Relaxed point defects in SbNbO4 (Pnna)

Each is one defect in a periodic cell, named by the atoms that it adds and removes. Nearby atoms may have rearranged, and its site needn't be the most stable one. Unless it was free, the lattice is the bulk crystal's, which may come from another functional.

One O vacancy (Nb16O63Sb16, charge +2), loosely relaxed in r2SCAN:
95
Lattice="11.1695 0 0 5.5848 0 -9.988 0 11.8891 0" pbc="T T T"
O 13.1 3.612 -9.929
O 12.001 8.264 -9.932
O 9.023 8.366 -9.932
O 7.48 3.675 -9.844
O 8.808 1.155 -9.63
O 16.372 10.688 -9.622
O 10.736 10.757 -9.608
O 14.394 1.082 -9.529
Sb 7.011 11.857 -9.05
Sb 12.572 11.862 -8.964
Nb 10.474 8.893 -8.828
Nb 9.153 2.954 -8.729
Nb 14.697 2.952 -8.697
Nb 15.881 8.954 -8.644
Sb 7.081 5.856 -8.477
Sb 12.568 5.94 -8.469
O 8.819 4.813 -7.858
O 14.37 4.829 -7.887
O 5.114 7.106 -7.936
O 10.718 7.071 -7.906
O 6.558 9.326 -7.857
O 7.549 2.338 -7.49
O 13.088 2.326 -7.52
O 11.97 9.563 -7.513
O 14.715 9.666 -7.463
O 10.328 2.3 -7.445
O 4.722 2.371 -7.384
O 9.306 9.587 -7.415
O 6.028 4.823 -7.126
O 11.607 4.827 -7.082
O 7.993 7.036 -7.081
O 13.513 7.116 -7.11
Sb 4.19 5.967 -6.553
Sb 9.8 5.952 -6.484
Nb 7.771 8.952 -6.429
Nb 6.352 2.979 -6.216
Nb 11.922 2.997 -6.212
Nb 13.125 8.928 -6.193
Sb 9.821 0.012 -5.98
Sb 4.165 0.052 -5.943
O 7.878 10.769 -5.511
O 11.589 1.125 -5.362
O 5.992 1.151 -5.357
O 13.502 10.766 -5.363
O 10.288 3.607 -5.059
O 3.631 8.297 -5.114
O 6.45 8.281 -5.089
O 4.743 3.627 -4.972
O 9.184 8.283 -5.029
O 13.114 3.581 -4.906
O 7.5 3.685 -4.9
O 11.984 8.259 -4.888
O 5.174 10.745 -4.656
O 8.795 1.114 -4.623
O 10.719 10.742 -4.566
O 3.205 1.125 -4.535
Sb 6.98 11.855 -4.062
Sb 12.567 0.034 -3.986
Nb 5.015 8.801 -3.98
Nb 9.134 2.931 -3.739
Nb 3.552 2.996 -3.695
Nb 10.368 8.912 -3.727
Sb 7.07 5.851 -3.513
Sb 12.516 5.967 -3.394
O 5.104 7.067 -2.967
O 8.799 4.804 -2.875
O 10.681 7.058 -2.856
O 3.204 4.824 -2.829
O 3.644 9.663 -2.649
O 1.937 2.347 -2.475
O 7.517 2.325 -2.545
O 10.335 2.345 -2.453
O 6.386 9.5 -2.526
O 9.144 9.604 -2.473
O 4.703 2.271 -2.378
O 11.911 9.455 -2.378
O 6.01 4.801 -2.144
O 7.923 7.046 -2.073
O 11.58 4.83 -2.026
O 2.307 7.108 -2.016
Sb 4.25 5.925 -1.534
Sb 9.733 5.927 -1.46
Nb 2.348 9.081 -1.525
Nb 7.642 8.913 -1.296
Nb 0.749 2.984 -1.187
Nb 6.349 2.975 -1.238
Sb 4.285 0.114 -1.01
Sb 9.773 11.875 -0.942
O 2.357 10.797 -0.484
O 0.407 1.117 -0.36
O 6.034 1.127 -0.361
O 7.948 10.717 -0.347
O 4.721 3.642 -0.05
O 9.354 8.266 -0.126
O 10.275 3.575 -0.033

One O vacancy (Nb16O63Sb16, charge +1, atomic moments summing to 0.9 μB), loosely relaxed in r2SCAN:
95
Lattice="11.1695 0 0 5.5848 0 -9.988 0 11.8891 0" pbc="T T T"
O 13.1 3.616 -9.917
O 7.48 3.662 -9.831
O 8.812 1.149 -9.615
O 16.359 10.708 -9.637
O 10.762 10.777 -9.617
O 14.395 1.092 -9.525
Sb 6.991 11.824 -9.042
Sb 12.567 11.857 -8.96
Nb 10.502 8.919 -8.801
Nb 9.156 2.949 -8.719
Nb 14.695 2.962 -8.69
Nb 15.912 8.964 -8.633
Sb 7.08 5.852 -8.468
Sb 12.553 5.948 -8.468
O 5.105 7.082 -7.955
O 8.825 4.806 -7.855
O 14.372 4.828 -7.884
O 10.725 7.071 -7.894
O 6.544 9.319 -7.899
O 7.564 2.34 -7.463
O 13.097 2.33 -7.507
O 9.233 9.625 -7.52
O 11.994 9.559 -7.539
O 10.34 2.298 -7.441
O 4.733 2.386 -7.383
O 14.747 9.678 -7.446
O 6.038 4.822 -7.11
O 11.613 4.829 -7.069
O 7.999 7.026 -7.089
O 13.529 7.115 -7.129
Sb 4.183 5.987 -6.553
Sb 9.793 5.966 -6.478
Nb 7.8 8.933 -6.395
Nb 6.353 2.975 -6.205
Nb 11.92 2.997 -6.204
Nb 13.156 8.915 -6.172
Sb 9.81 0.006 -5.967
Sb 4.151 0.049 -5.938
O 7.884 10.776 -5.498
O 11.591 1.133 -5.351
O 5.994 1.154 -5.351
O 13.498 10.784 -5.37
O 6.376 8.282 -5.164
O 10.286 3.605 -5.055
O 3.585 8.297 -5.079
O 9.188 8.291 -5.064
O 4.744 3.621 -4.958
O 13.114 3.574 -4.894
O 7.495 3.687 -4.879
O 11.946 8.24 -4.944
O 5.169 10.76 -4.654
O 8.797 1.116 -4.612
O 10.729 10.749 -4.565
O 3.207 1.124 -4.518
Sb 6.963 11.837 -4.052
Sb 12.565 0.031 -3.98
Nb 5.035 8.809 -3.95
Nb 9.131 2.928 -3.734
Nb 3.551 3 -3.682
Nb 10.389 8.916 -3.707
Sb 7.07 5.846 -3.505
Sb 12.51 5.957 -3.403
O 5.093 7.058 -2.961
O 8.799 4.796 -2.867
O 10.674 7.035 -2.878
O 3.203 4.819 -2.824
O 3.624 9.679 -2.659
O 6.394 9.491 -2.558
O 1.94 2.34 -2.463
O 7.524 2.329 -2.529
O 10.339 2.345 -2.452
O 9.105 9.617 -2.533
O 4.706 2.277 -2.364
O 11.907 9.415 -2.389
O 6.014 4.807 -2.131
O 7.943 7.036 -2.078
O 11.587 4.821 -2.027
O 2.297 7.086 -2.026
Sb 9.727 5.941 -1.461
Sb 4.222 5.958 -1.522
Nb 2.373 9.071 -1.504
Nb 7.663 8.908 -1.275
Nb 0.748 2.98 -1.179
Nb 6.348 2.986 -1.232
Sb 4.288 0.122 -1.004
Sb 9.762 0.003 -0.948
O 2.351 10.798 -0.48
O 0.407 1.116 -0.358
O 6.036 1.14 -0.354
O 7.951 10.729 -0.347
O 9.367 8.28 -0.145
O 4.725 3.639 -0.035
O 10.275 3.574 -0.033
O 6.385 8.24 -0.01
O 3.499 8.331 -0.022

One Nb vacancy (Nb15O64Sb16, charge -5), loosely relaxed in r2SCAN:
95
Lattice="11.1695 0 0 5.5848 0 -9.988 0 11.8891 0" pbc="T T T"
O 6.377 8.358 -9.961
O 13.031 3.628 -9.915
O 12.019 8.286 -9.944
O 7.316 3.884 -9.833
O 8.869 1.118 -9.662
O 14.355 1.117 -9.587
O 10.743 10.753 -9.601
O 16.172 10.738 -9.526
Sb 12.531 0.021 -9.015
Sb 7.273 0.328 -8.844
Nb 14.624 2.974 -8.737
Nb 10.413 8.917 -8.746
Nb 15.978 8.913 -8.745
Sb 7.268 5.624 -8.634
Sb 12.523 5.936 -8.463
O 14.356 4.829 -7.9
O 5.012 7.091 -7.943
O 10.743 7.085 -7.873
O 8.869 4.832 -7.833
O 7.319 2.067 -7.655
O 13.018 2.326 -7.591
O 6.348 9.492 -7.476
O 9.2 9.532 -7.471
O 11.992 9.567 -7.496
O 4.621 2.326 -7.425
O 14.752 9.553 -7.427
O 6.029 4.754 -7.255
O 11.602 4.798 -7.118
O 13.476 7.039 -7.062
O 10.301 2.011 -7.027
O 7.974 7.08 -7.003
Sb 4.232 5.947 -6.589
Sb 9.686 5.983 -6.488
Nb 6.357 2.943 -6.334
Nb 11.769 2.974 -6.301
Nb 7.633 8.923 -6.268
Nb 13.21 8.901 -6.242
Sb 9.97 0.233 -6.044
Sb 4.194 11.876 -5.95
O 5.995 1.098 -5.401
O 7.877 10.731 -5.385
O 13.544 10.709 -5.315
O 11.699 1.076 -5.243
O 4.777 3.587 -5.082
O 7.615 3.555 -5.119
O 3.664 8.219 -5.081
O 10.343 3.684 -4.954
O 9.259 8.334 -5.005
O 13.093 3.455 -4.915
O 6.495 8.249 -4.905
O 12.042 8.267 -4.905
O 3.255 1.072 -4.561
O 8.856 1.129 -4.6
O 5.161 10.729 -4.608
O 10.811 10.79 -4.494
Sb 6.99 11.863 -4.049
Sb 12.594 11.801 -3.905
Nb 3.536 2.975 -3.808
Nb 4.854 8.843 -3.77
Nb 9.118 2.965 -3.687
Nb 10.44 8.986 -3.733
Sb 7.006 6.04 -3.588
Sb 12.565 5.976 -3.443
O 5.226 7.041 -2.989
O 3.272 4.817 -2.904
O 8.839 4.871 -2.941
O 10.742 7.103 -2.875
O 4.768 2.253 -2.561
O 7.506 2.479 -2.596
O 6.438 9.573 -2.551
O 12.06 9.599 -2.552
O 3.675 9.484 -2.478
O 2.031 2.397 -2.384
O 10.369 2.359 -2.426
O 9.25 9.596 -2.4
O 6.11 4.863 -2.257
O 7.949 7.121 -2.166
O 11.572 4.843 -2.096
O 2.278 7.099 -2.098
Sb 4.381 5.7 -1.452
Sb 9.771 5.945 -1.541
Nb 7.629 8.938 -1.256
Nb 0.773 3 -1.158
Nb 6.191 2.971 -1.194
Nb 2.049 8.915 -1.23
Sb 4.108 11.844 -1.009
Sb 9.819 11.881 -0.901
O 4.709 3.91 -0.481
O 2.407 10.751 -0.481
O 6.025 1.147 -0.381
O 7.902 10.795 -0.422
O 0.451 1.185 -0.243
O 10.205 3.602 -0.075
O 9.174 8.259 -0.053
O 3.622 8.288 -0.016

One Nb vacancy (Nb15O64Sb16, charge -4, atomic moments summing to 0.8 μB), loosely relaxed in r2SCAN:
95
Lattice="11.1695 0 0 5.5848 0 -9.988 0 11.8891 0" pbc="T T T"
O 13.06 3.668 -9.951
O 9.205 8.293 -9.984
O 7.345 3.883 -9.879
O 12.033 8.323 -9.901
O 6.397 8.353 -9.921
O 8.872 1.144 -9.712
O 14.368 1.127 -9.593
O 10.763 10.759 -9.596
O 16.174 10.75 -9.512
Sb 12.557 0.038 -9.002
Sb 7.292 0.379 -8.847
Nb 14.621 2.973 -8.72
Sb 7.214 5.574 -8.695
Nb 10.412 8.928 -8.737
Nb 15.978 8.92 -8.742
Sb 12.502 5.909 -8.432
O 14.321 4.813 -7.872
O 4.963 7.104 -7.935
O 10.726 7.081 -7.854
O 8.825 4.842 -7.848
O 7.288 2.104 -7.687
O 12.942 2.283 -7.673
O 14.709 9.542 -7.451
O 9.214 9.668 -7.486
O 4.572 2.303 -7.379
O 6.33 9.524 -7.444
O 11.953 9.533 -7.408
O 6.009 4.744 -7.272
O 10.295 1.709 -7.061
O 11.547 4.724 -7.146
O 13.441 7.007 -7.008
O 8.001 7.145 -7.041
Sb 4.184 5.977 -6.571
Sb 9.655 5.982 -6.499
Nb 11.758 2.907 -6.298
Nb 6.338 2.965 -6.34
Nb 7.666 8.94 -6.305
Nb 13.222 8.902 -6.208
Sb 4.229 11.883 -5.974
Sb 9.951 0.147 -5.853
O 6.008 1.105 -5.406
O 8.01 10.842 -5.436
O 13.584 10.705 -5.301
O 11.703 1.063 -5.169
O 7.603 3.544 -5.12
O 4.771 3.604 -5.082
O 3.744 8.208 -5.135
O 9.342 8.373 -5.081
O 13.101 3.399 -5.042
O 10.301 3.582 -5.036
O 6.602 8.342 -4.857
O 12.127 8.246 -4.793
O 3.277 1.061 -4.564
O 5.214 10.735 -4.638
O 8.869 1.12 -4.511
O 10.851 10.774 -4.507
Sb 6.988 11.866 -4.048
Sb 12.7 11.821 -3.876
Nb 3.555 2.975 -3.801
Nb 4.866 8.865 -3.772
Nb 9.091 3.003 -3.67
Nb 10.449 8.942 -3.711
Sb 6.984 6.088 -3.594
Sb 12.522 6.008 -3.436
O 5.238 7.065 -3.022
O 3.255 4.798 -2.918
O 8.853 4.872 -2.942
O 10.701 7.086 -2.869
O 4.772 2.267 -2.58
O 7.491 2.457 -2.605
O 1.991 2.398 -2.457
O 3.638 9.486 -2.523
O 6.402 9.597 -2.51
O 9.205 9.595 -2.464
O 11.993 9.627 -2.483
O 10.349 2.401 -2.415
O 6.103 4.868 -2.277
O 11.549 4.858 -2.073
O 2.24 7.121 -2.109
O 7.929 7.122 -2.148
Sb 4.376 5.652 -1.457
Sb 9.748 5.937 -1.51
Nb 0.765 2.988 -1.184
Nb 6.225 2.958 -1.189
Nb 2.031 8.911 -1.223
Nb 7.622 8.951 -1.243
Sb 4.112 11.812 -1.008
Sb 9.823 11.871 -0.901
O 4.712 3.898 -0.489
O 2.436 10.741 -0.487
O 6.057 1.173 -0.363
O 7.92 10.812 -0.437
O 0.465 1.194 -0.265
O 9.203 8.288 -0.094
O 10.232 3.594 -0.029

One Sb vacancy (Nb16O64Sb15, charge -3), loosely relaxed in r2SCAN:
95
Lattice="11.1695 0 0 5.5848 0 -9.988 0 11.8891 0" pbc="T T T"
O 13.147 3.635 -9.957
O 7.545 3.644 -9.919
O 6.424 8.259 -9.914
O 11.997 8.265 -9.941
O 14.406 1.123 -9.57
O 8.972 1.2 -9.645
O 16.153 10.688 -9.639
O 10.724 10.764 -9.57
Sb 12.566 0 -9.039
Nb 9.123 2.885 -8.802
Nb 16.01 8.997 -8.81
Nb 14.721 2.971 -8.738
Nb 10.412 8.912 -8.749
Sb 6.983 5.944 -8.486
Sb 12.566 5.947 -8.48
O 8.82 4.843 -7.922
O 14.383 4.823 -7.89
O 5.146 7.045 -7.918
O 10.752 7.069 -7.882
O 7.576 2.402 -7.469
O 13.103 2.354 -7.541
O 6.378 9.483 -7.455
O 12.019 9.548 -7.527
O 10.325 2.318 -7.442
O 4.717 2.35 -7.411
O 9.247 9.524 -7.405
O 14.81 9.556 -7.433
O 6.016 4.813 -7.108
O 11.608 4.821 -7.11
O 7.942 7.067 -7.095
O 13.52 7.066 -7.104
Sb 9.755 5.918 -6.536
Sb 4.206 5.967 -6.539
Nb 11.892 2.975 -6.253
Nb 13.239 8.92 -6.261
Nb 6.331 2.977 -6.245
Nb 7.635 8.915 -6.249
Sb 4.205 0.004 -5.986
Sb 9.764 0 -5.989
O 6.009 1.125 -5.371
O 11.594 1.121 -5.388
O 7.958 10.764 -5.372
O 13.542 10.766 -5.382
O 10.253 3.628 -5.115
O 3.704 8.247 -5.104
O 4.688 3.63 -5.046
O 9.27 8.244 -5.034
O 13.066 3.599 -4.93
O 7.458 3.671 -4.909
O 6.514 8.233 -4.893
O 12.072 8.297 -4.919
O 3.226 1.117 -4.606
O 8.79 1.133 -4.624
O 5.174 10.756 -4.62
O 10.733 10.772 -4.604
Sb 6.983 -0.001 -4.003
Sb 12.565 -0.001 -4.015
Nb 9.097 2.995 -3.763
Nb 4.865 8.889 -3.774
Nb 3.53 2.972 -3.734
Nb 10.437 8.912 -3.743
Sb 6.984 5.945 -3.474
Sb 12.567 5.944 -3.416
O 3.215 4.809 -2.863
O 8.826 4.844 -2.914
O 5.144 7.048 -2.907
O 10.755 7.083 -2.853
O 7.525 2.356 -2.562
O 1.952 2.311 -2.546
O 4.749 2.357 -2.467
O 10.339 2.437 -2.525
O 3.636 9.448 -2.514
O 6.433 9.54 -2.547
O 9.226 9.518 -2.452
O 12.01 9.59 -2.54
O 6.03 4.824 -2.101
O 11.592 4.824 -2.06
O 2.373 7.061 -2.059
O 7.931 7.062 -2.092
Sb 9.793 5.92 -1.504
Sb 4.171 5.967 -1.506
Nb 0.765 2.871 -1.182
Nb 6.33 2.969 -1.221
Nb 7.636 8.924 -1.229
Nb 2.033 9.017 -1.193
Sb 9.898 0.082 -0.957
Sb 4.065 11.806 -0.96
O 0.333 1.192 -0.468
O 2.468 10.69 -0.463
O 6.094 1.143 -0.416
O 7.876 10.747 -0.412
O 10.32 3.64 -0.03
O 4.783 3.662 -0.031
O 3.64 8.23 -0.025
O 9.179 8.211 -0.02

One interstitial O atom (Nb16O65Sb16, charge -2), loosely relaxed in r2SCAN:
97
Lattice="11.1695 0 0 5.5848 0 -9.988 0 11.8891 0" pbc="T T T"
O 7.452 3.632 -9.917
O 11.022 5.893 -9.867
O 9.218 8.235 -9.949
O 6.469 8.297 -9.879
O 12.111 8.368 -9.783
O 8.748 1.096 -9.6
O 14.383 1.123 -9.622
O 10.698 10.762 -9.583
O 16.307 10.762 -9.566
Sb 6.964 0.022 -8.993
Sb 12.62 0.075 -9.001
Nb 9.078 2.956 -8.788
Nb 14.722 3.024 -8.717
Nb 16.02 8.907 -8.707
Nb 10.397 8.961 -8.7
Sb 12.46 6.131 -8.647
Sb 7.012 5.963 -8.473
O 8.842 4.829 -7.937
O 5.175 7.056 -7.874
O 14.569 4.714 -7.771
O 13.056 2.304 -7.699
O 10.857 7.221 -7.668
O 4.785 2.242 -7.551
O 7.519 2.303 -7.569
O 10.288 2.274 -7.537
O 6.412 9.565 -7.469
O 14.815 9.508 -7.398
O 9.197 9.587 -7.402
O 11.994 9.635 -7.428
O 11.566 4.823 -7.223
O 6.097 4.807 -7.11
O 7.961 7.077 -7.074
O 13.622 7.081 -6.843
Sb 4.228 5.938 -6.458
Sb 9.826 5.91 -6.527
Nb 11.879 3.005 -6.381
Nb 6.321 2.956 -6.265
Nb 7.618 8.911 -6.197
Nb 13.195 8.872 -6.212
Sb 9.764 11.882 -6.004
Sb 4.183 11.82 -5.924
O 11.578 1.104 -5.508
O 6.017 1.112 -5.385
O 7.923 10.756 -5.356
O 13.549 10.754 -5.345
O 4.688 3.599 -5.206
O 13.08 3.485 -5.086
O 10.288 3.6 -5.138
O 7.507 3.585 -4.959
O 9.216 8.299 -5.003
O 6.425 8.301 -4.87
O 3.617 8.392 -4.857
O 12.028 8.297 -4.83
O 3.182 1.129 -4.65
O 8.81 1.132 -4.634
O 10.714 10.776 -4.606
O 5.15 10.779 -4.486
Sb 12.539 0.056 -4.074
Sb 6.971 0.013 -3.992
Nb 3.548 3.004 -3.803
Nb 9.131 2.972 -3.789
Nb 10.425 8.926 -3.717
Nb 4.857 8.889 -3.611
Sb 12.538 5.937 -3.547
Sb 6.947 5.974 -3.441
O 3.146 4.816 -3.19
O 8.806 4.813 -2.907
O 10.661 7.081 -2.88
O 5.21 7.088 -2.736
O 4.808 2.289 -2.626
O 7.578 2.304 -2.559
O 10.375 2.32 -2.552
O 1.985 2.386 -2.535
O 11.974 9.652 -2.466
O 6.462 9.614 -2.449
O 9.229 9.561 -2.398
O 3.707 9.607 -2.263
O 5.938 4.714 -2.238
O 2.194 7.183 -2.243
O 11.601 4.829 -2.117
O 7.912 7.04 -2.018
Sb 9.767 5.917 -1.507
Sb 4.266 5.769 -1.37
Nb 6.35 2.91 -1.272
Nb 0.734 2.974 -1.271
Nb 2.022 8.865 -1.281
Nb 7.659 8.925 -1.195
Sb 4.092 11.791 -0.988
Sb 9.77 11.865 -0.974
O 0.426 1.122 -0.412
O 6.051 1.107 -0.423
O 2.344 10.76 -0.359
O 7.983 10.766 -0.358
O 4.603 3.431 -0.231
O 10.254 3.59 -0.146
O 7.504 3.666 -0.018
O 9.269 8.26 -0.03

One interstitial O atom (Nb16O65Sb16, charge -1, atomic moments summing to 0.8 μB), loosely relaxed in r2SCAN:
97
Lattice="11.1695 0 0 5.5848 0 -9.988 0 11.8891 0" pbc="T T T"
O 11.137 5.933 -9.975
O 7.451 3.647 -9.931
O 6.463 8.3 -9.872
O 9.223 8.266 -9.934
O 12.141 8.382 -9.724
O 8.753 1.107 -9.609
O 14.377 1.126 -9.616
O 10.704 10.77 -9.576
O 16.305 10.764 -9.568
Sb 6.967 0.022 -9
Sb 12.605 0.068 -9.002
Nb 9.093 2.969 -8.803
Nb 14.713 3.016 -8.741
Nb 16.008 8.917 -8.702
Nb 10.403 8.973 -8.696
Sb 7.001 5.97 -8.479
Sb 12.441 6.133 -8.534
O 8.843 4.843 -7.95
O 14.493 4.777 -7.862
O 5.176 7.073 -7.861
O 10.824 7.202 -7.676
O 7.533 2.337 -7.57
O 10.328 2.328 -7.574
O 13.077 2.328 -7.646
O 4.774 2.294 -7.542
O 6.418 9.574 -7.473
O 14.811 9.531 -7.389
O 9.218 9.592 -7.374
O 11.979 9.671 -7.401
O 11.567 4.84 -7.174
O 6.057 4.819 -7.112
O 7.954 7.077 -7.075
O 13.565 7.096 -6.974
Sb 4.208 5.922 -6.503
Sb 9.786 5.906 -6.504
Nb 6.329 2.962 -6.264
Nb 11.899 2.995 -6.325
Nb 7.617 8.913 -6.206
Nb 13.181 8.905 -6.21
Sb 9.75 11.859 -5.992
Sb 4.174 11.822 -5.939
O 11.581 1.117 -5.474
O 6.015 1.117 -5.394
O 7.934 10.759 -5.357
O 13.551 10.753 -5.33
O 4.688 3.603 -5.172
O 10.276 3.592 -5.141
O 7.505 3.616 -4.967
O 13.09 3.56 -5.039
O 9.209 8.278 -4.983
O 3.612 8.33 -4.902
O 6.431 8.307 -4.876
O 12.023 8.287 -4.853
O 3.171 1.134 -4.657
O 8.793 1.128 -4.631
O 10.712 10.771 -4.59
O 5.142 10.769 -4.513
Sb 6.975 0.026 -3.998
Sb 12.538 0.053 -4.048
Nb 3.561 2.969 -3.791
Nb 9.128 2.965 -3.783
Nb 4.839 8.891 -3.654
Nb 10.418 8.916 -3.711
Sb 6.988 5.968 -3.472
Sb 12.558 5.953 -3.487
O 3.196 4.797 -3.029
O 8.808 4.81 -2.904
O 10.704 7.068 -2.868
O 5.19 7.051 -2.805
O 4.799 2.227 -2.628
O 7.556 2.297 -2.584
O 10.367 2.319 -2.551
O 1.975 2.365 -2.547
O 12.002 9.6 -2.481
O 9.236 9.543 -2.379
O 6.437 9.557 -2.43
O 5.937 4.69 -2.301
O 3.694 9.578 -2.304
O 11.592 4.814 -2.12
O 2.279 7.109 -2.133
O 7.915 7.037 -2.023
Sb 4.305 5.758 -1.472
Sb 9.772 5.905 -1.497
Nb 6.341 2.906 -1.282
Nb 0.74 2.962 -1.269
Nb 2.032 8.868 -1.251
Nb 7.651 8.907 -1.184
Sb 4.108 11.806 -0.987
Sb 9.758 11.859 -0.975
O 0.424 1.123 -0.41
O 6.032 1.11 -0.423
O 2.348 10.757 -0.363
O 7.976 10.77 -0.363
O 4.582 3.476 -0.282
O 10.251 3.589 -0.153
O 7.498 3.625 -0.03
O 9.267 8.243 -0.012

One interstitial Nb atom (Nb17O64Sb16, charge +5), loosely relaxed in r2SCAN:
97
Lattice="11.1695 0 0 5.5848 0 -9.988 0 11.8891 0" pbc="T T T"
O 7.486 3.319 -9.93
O 10.592 3.599 -9.869
O 16.205 3.395 -9.806
O 6.496 8.181 -9.838
O 12.118 8.24 -9.715
O 14.529 1.066 -9.563
O 10.832 10.716 -9.624
O 9.035 1.158 -9.465
O 16.409 10.658 -9.5
Sb 12.743 0.052 -9.031
Nb 6.279 2.084 -8.9
Nb 14.468 3.116 -8.756
Nb 15.88 8.841 -8.789
Nb 10.34 8.99 -8.849
Nb 9.334 2.97 -8.698
Sb 6.861 5.971 -8.466
Sb 12.335 6.149 -8.55
Sb 7.237 11.011 -8.515
O 8.769 4.794 -7.969
O 10.588 7.069 -7.962
O 14.439 4.82 -7.929
O 8.837 9.762 -7.863
O 5.058 7.07 -7.835
O 13.119 2.312 -7.635
O 14.544 9.439 -7.641
O 4.902 2.252 -7.53
O 7.563 2.306 -7.481
O 6.334 9.525 -7.505
O 11.682 9.452 -7.28
O 10.32 2.309 -7.235
O 6.038 4.748 -7.079
O 11.563 4.83 -7.12
O 7.873 7.069 -7.106
O 13.371 7.058 -7.067
Sb 9.621 5.962 -6.562
Sb 3.952 6.113 -6.441
Nb 11.979 3.131 -6.22
Nb 13.117 9.002 -6.208
Nb 7.682 8.891 -6.074
Sb 10.017 0.219 -6.032
Nb 6.33 3.147 -6.019
Sb 4.313 0.031 -5.93
O 7.924 10.776 -5.512
O 11.749 1.182 -5.377
O 13.585 10.761 -5.422
O 6.093 1.178 -5.344
O 9.391 8.349 -5.324
O 3.728 8.178 -5.248
O 13.376 3.622 -5.12
O 7.796 3.769 -5.103
O 4.916 3.636 -4.831
O 10.575 3.616 -4.841
O 6.518 8.27 -4.804
O 12.149 8.236 -4.698
O 3.328 1.114 -4.56
O 8.916 1.202 -4.648
O 5.19 10.732 -4.58
O 10.769 10.825 -4.589
Sb 7.187 0.074 -4.053
Sb 12.745 0.082 -3.989
Nb 4.703 8.973 -3.799
Nb 10.377 9.109 -3.771
Nb 9.144 3.121 -3.733
Sb 12.322 6.267 -3.65
Nb 3.528 3.049 -3.644
Sb 6.795 6.024 -3.48
O 10.578 7.119 -2.955
O 8.785 4.85 -2.905
O 5.02 7.05 -2.935
O 1.844 2.264 -2.762
O 7.431 2.344 -2.789
O 3.215 4.727 -2.812
O 3.354 9.531 -2.689
O 8.937 9.495 -2.682
O 11.743 9.549 -2.356
O 4.643 2.273 -2.277
O 10.21 2.368 -2.282
O 6.144 9.458 -2.338
O 11.624 4.897 -2.164
O 2.255 7.08 -2.168
O 5.986 4.788 -2.108
O 7.793 7.065 -2.056
Nb 11.833 3.142 -1.602
Sb 4.002 6.06 -1.504
Sb 9.566 6.144 -1.493
Nb 6.319 2.979 -1.418
Nb 1.948 8.914 -1.234
Nb 7.513 8.976 -1.223
Sb 4.296 0.113 -0.925
Sb 9.932 11.82 -0.935
O 0.524 1.032 -0.491
O 6.162 1.097 -0.464
O 8.037 10.705 -0.395
O 3.753 8.223 -0.267
O 9.319 8.179 -0.275
O 2.399 10.613 -0.315
O 7.774 3.572 -0.215

One interstitial Nb atom (Nb17O64Sb16, charge +4, atomic moments summing to 0.9 μB), loosely relaxed in r2SCAN:
97
Lattice="11.1695 0 0 5.5848 0 -9.988 0 11.8891 0" pbc="T T T"
O 7.49 3.308 -9.945
O 10.566 3.584 -9.858
O 16.172 3.422 -9.827
O 6.5 8.181 -9.837
O 12.131 8.238 -9.715
O 14.547 1.06 -9.552
O 10.838 10.712 -9.621
O 9.046 1.125 -9.465
O 16.418 10.667 -9.508
Sb 12.752 0.053 -9.023
Nb 6.239 2.066 -8.915
Nb 10.345 8.987 -8.851
Nb 14.486 3.114 -8.754
Nb 15.888 8.852 -8.788
Nb 9.285 2.945 -8.709
Sb 6.86 5.968 -8.457
Sb 12.346 6.143 -8.548
Sb 7.254 11.027 -8.518
O 8.754 4.79 -7.964
O 10.593 7.063 -7.966
O 14.434 4.83 -7.93
O 8.852 9.738 -7.852
O 5.054 7.084 -7.837
O 13.094 2.309 -7.654
O 14.55 9.453 -7.642
O 4.866 2.318 -7.46
O 7.554 2.307 -7.453
O 6.341 9.536 -7.505
O 11.691 9.452 -7.283
O 10.302 2.305 -7.237
O 11.559 4.834 -7.12
O 7.88 7.074 -7.114
O 13.376 7.063 -7.071
O 6.02 4.819 -7.026
Sb 9.626 5.953 -6.569
Sb 3.967 6.097 -6.449
Nb 11.97 3.123 -6.232
Nb 13.124 9.003 -6.206
Nb 6.324 3.135 -6.065
Nb 7.69 8.89 -6.082
Sb 10.018 0.221 -6.037
Sb 4.334 0.046 -5.931
O 7.924 10.771 -5.508
O 11.749 1.177 -5.381
O 13.583 10.764 -5.425
O 6.091 1.163 -5.338
O 9.396 8.346 -5.321
O 3.735 8.193 -5.249
O 13.391 3.605 -5.142
O 7.788 3.77 -5.091
O 4.955 3.624 -4.777
O 10.581 3.614 -4.843
O 6.522 8.273 -4.81
O 12.155 8.241 -4.698
O 3.333 1.113 -4.559
O 8.914 1.195 -4.65
O 5.19 10.732 -4.577
O 10.764 10.824 -4.59
Sb 7.189 0.07 -4.05
Sb 12.756 0.093 -3.99
Nb 9.12 3.125 -3.755
Nb 4.711 8.97 -3.8
Nb 10.386 9.107 -3.775
Nb 3.533 3.059 -3.661
Sb 12.321 6.242 -3.638
Sb 6.808 6.01 -3.471
O 10.583 7.119 -2.955
O 8.78 4.86 -2.901
O 5.023 7.05 -2.935
O 1.833 2.269 -2.78
O 7.429 2.345 -2.773
O 3.196 4.742 -2.828
O 3.358 9.526 -2.69
O 8.943 9.494 -2.686
O 11.746 9.554 -2.354
O 4.627 2.264 -2.256
O 10.198 2.374 -2.296
O 6.154 9.459 -2.337
O 11.602 4.905 -2.163
O 2.252 7.078 -2.169
O 5.98 4.793 -2.097
O 7.801 7.065 -2.051
Nb 11.824 3.13 -1.6
Sb 3.999 6.055 -1.512
Sb 9.582 6.128 -1.496
Nb 6.301 2.977 -1.408
Nb 1.952 8.914 -1.233
Nb 7.524 8.973 -1.222
Sb 4.316 0.108 -0.935
Sb 9.938 11.822 -0.948
O 0.515 1.033 -0.53
O 6.17 1.089 -0.46
O 8.037 10.707 -0.394
O 3.759 8.219 -0.273
O 9.329 8.198 -0.274
O 2.405 10.606 -0.322
O 7.743 3.563 -0.191
